Relaxed surfaces of GaZnLi2 (F-43m)

Miller indices refer to the conventional cell with roughly a = 6.1 Å. A slab's termination, or an adsorbate's site, needn't be the most stable one. Unless it was free, the lattice is the bulk crystal's, which may come from another functional.

A (111) slab (4 Ga, 8 Li and 4 Zn atoms), relaxed in r2SCAN with the first 6 atoms held:
16
Lattice="4.3181 0 0 -2.1591 3.7396 0 0 0 27.2815" pbc="T T F"
Zn 0 0 11.437
Ga 0 2.493 12.319
Li 2.159 1.247 13.2
Li 0 0 14.081
Zn 0 2.493 14.963
Ga 2.159 1.247 15.844
Li 0 2.493 7.072
Zn 2.159 1.247 8.166
Ga 0 0 8.553
Li 0 2.493 9.688
Li 2.159 1.247 10.707
Li 0 0 16.578
Li 0 2.493 17.603
Zn 2.159 1.247 18.743
Ga 0 0 19.165
Li 0 2.493 20.266

A (110) slab (7 Ga, 14 Li and 7 Zn atoms), relaxed in r2SCAN:
28
Lattice="4.3181 0 0 0 6.1068 0 0 0 27.0144" pbc="T T F"
Li 2.159 4.744 6.878
Li 0 2.933 6.987
Ga 0 0.118 7.095
Zn 2.159 1.361 7.192
Ga 2.159 3.091 9.086
Zn 0 4.576 9.116
Li 0 1.565 9.294
Li 2.159 6.051 9.316
Zn 2.159 1.532 11.353
Li 0 3.075 11.369
Li 2.159 4.546 11.379
Ga 0 6.102 11.355
Li 0 1.534 13.507
Ga 2.159 3.036 13.507
Zn 0 4.593 13.507
Li 2.159 6.104 13.507
Li 0 3.075 15.645
Li 2.159 4.546 15.635
Zn 2.159 1.532 15.662
Ga 0 6.102 15.659
Li 0 1.565 17.721
Li 2.159 6.051 17.699
Ga 2.159 3.091 17.929
Zn 0 4.576 17.899
Zn 2.159 1.361 19.823
Ga 0 0.118 19.919
Li 0 2.933 20.027
Li 2.159 4.744 20.136

A (331) slab (8 Ga, 16 Li and 8 Zn atoms), relaxed in r2SCAN with the first 12 atoms held:
32
Lattice="4.3181 0 0 2.1591 9.4112 0 0 0 24.9177" pbc="T T F"
Ga 4.318 6.935 10.532
Li 2.159 5.449 10.883
Li 4.318 3.963 11.233
Zn 2.159 2.477 11.583
Ga 4.318 0.991 11.933
Li 4.318 8.916 12.284
Li 2.159 7.43 12.634
Zn 4.318 5.944 12.984
Ga 2.159 4.458 13.334
Li 4.318 2.972 13.685
Li 2.159 1.486 14.035
Zn 0 0 14.385
Li 4.316 2.977 7.053
Zn 2.154 1.335 7.617
Ga 4.314 0.091 7.751
Li 4.315 8.031 7.944
Li 2.156 6.355 8.355
Ga 2.156 3.566 8.888
Zn 4.316 4.932 8.937
Li 4.317 2.045 9.531
Li 2.159 0.436 9.972
Zn 2.158 8.396 10.116
Ga 4.324 7.999 14.848
Li 2.163 6.474 14.938
Li 4.321 4.857 15.341
Ga 4.322 1.973 16.035
Zn 2.163 3.398 15.968
Li 2.163 0.717 16.763
Li 2.163 8.334 16.838
Zn 4.324 6.734 17.105
Ga 2.166 5.568 17.379
Li 4.323 3.905 17.909

A (221) slab (11 Ga, 22 Li and 11 Zn atoms), relaxed in r2SCAN with the first 20 atoms held:
44
Lattice="4.3181 0 0 0 12.9544 0 0 0 25.7646" pbc="T T F"
Li 2.159 5.758 10.592
Zn 0 12.235 10.592
Li 0 4.318 11.101
Ga 2.159 10.795 11.101
Zn 2.159 2.879 11.61
Li 0 9.356 11.61
Ga 0 1.439 12.119
Li 2.159 7.917 12.119
Li 2.159 0 12.628
Zn 0 6.477 12.628
Ga 2.159 5.038 13.137
Li 0 11.515 13.137
Li 0 3.598 13.646
Zn 2.159 10.076 13.646
Li 2.159 2.159 14.155
Ga 0 8.636 14.155
Zn 0 0.72 14.663
Li 2.159 7.197 14.663
Li 0 5.758 15.172
Ga 2.159 12.235 15.172
Li 0 2.825 7.066
Zn 2.159 1.288 7.793
Li 2.159 6.556 8.041
Ga 0 0.064 8.079
Li 2.159 11.576 8.419
Zn 0 5 8.705
Ga 2.159 3.673 8.784
Li 0 10.006 9.035
Li 0 2.229 9.613
Zn 2.159 8.636 9.743
Ga 0 7.271 9.843
Li 2.159 0.668 10.232
Li 0 10.801 15.535
Zn 2.159 4.247 15.863
Ga 0 2.842 16.083
Li 2.159 9.232 16.113
Li 2.159 1.634 16.872
Zn 0 7.843 16.988
Ga 2.159 6.477 17.089
Li 0 12.87 17.199
Zn 2.159 11.315 17.619
Li 0 4.907 17.772
Ga 0 10.211 18.07
Li 2.159 8.646 18.751
